Relaxed point defects in BiRhTe (P213)

Each is one defect in a periodic cell, named by the atoms that it adds and removes. Nearby atoms may have rearranged, and its site needn't be the most stable one. Unless it was free, the lattice is the bulk crystal's, which may come from another functional.

One Bi vacancy (Bi23Rh24Te24), relaxed in r2SCAN+rVV10:
71
Lattice="-6.5376 -6.5376 6.5376 -6.5376 6.5376 6.5376 6.5376 0 -26.1504" pbc="T T T"
Bi 2.497 -0.768 -22.08
Te 0.817 4.143 -20.393
Bi 0.779 0.777 -18.85
Te 4.063 -0.813 -18.795
Rh 1.666 -1.692 -18.034
Rh -1.672 1.599 -17.936
Bi -0.79 -2.471 -17.104
Bi -0.761 4.027 -17.1
Te -0.792 -5.738 -15.572
Bi 2.504 -0.819 -15.589
Te -0.787 0.806 -15.539
Rh -1.587 -1.584 -14.67
Rh 1.603 1.666 -14.747
Rh -1.583 4.948 -14.656
Bi -2.474 -4.038 -13.857
Te 0.812 -2.481 -13.892
Bi -2.484 2.517 -13.863
Te -2.499 -0.794 -12.279
Bi 0.763 0.761 -12.295
Rh -1.684 -4.937 -11.393
Rh -4.831 -1.755 -11.416
Rh -1.7 1.582 -11.409
Te -4.263 2.273 -10.798
Te -4.079 -4.086 -10.581
Bi -0.78 -2.479 -10.592
Bi -0.811 4.018 -10.571
Bi -4.022 -0.8 -9.004
Te -0.815 0.811 -9.01
Rh -4.952 1.663 -8.233
Rh -1.586 -1.596 -8.125
Bi -2.486 -4.05 -7.305
Te -5.73 -2.478 -7.316
Bi -2.512 2.489 -7.333
Bi -5.772 0.764 -5.772
Bi 0.766 0.783 -5.759
Te -2.465 -0.804 -5.72
Rh -4.858 4.856 -4.953
Rh -4.872 -1.686 -4.931
Rh -1.671 1.593 -4.844
Te -4.076 -4.077 -4.071
Te -4.078 2.457 -4.079
Bi -4.041 -0.773 -2.487
Te -7.344 0.802 -2.464
Bi -4.044 5.771 -2.505
Te -0.779 0.819 -2.398
Rh -4.948 -4.86 -1.675
Rh -4.948 1.678 -1.677
Rh -8.125 -1.599 -1.587
Rh -1.587 -1.582 -1.588
Te -5.723 -2.46 -0.792
Bi -2.516 2.513 -0.771
Te -5.727 4.081 -0.812
Te -8.995 -0.805 0.807
Te -2.393 -0.774 0.818
Bi -5.75 0.773 0.773
Rh -4.827 -1.668 1.611
Rh -4.854 4.87 1.589
Rh -8.203 1.593 1.684
Rh -1.752 1.659 1.704
Te -4.041 -4.068 2.455
Bi -7.303 -2.49 2.499
Te -4.078 2.499 2.459
Bi -7.31 4.05 2.504
Te -7.333 0.818 4.079
Rh -4.89 -4.82 4.778
Rh -8.133 -1.58 4.943
Rh -4.932 1.712 4.861
Te -5.747 -2.492 5.742
Bi -9.03 2.511 5.757
Te -9.004 -0.784 7.334
Bi -10.569 -0.753 10.562
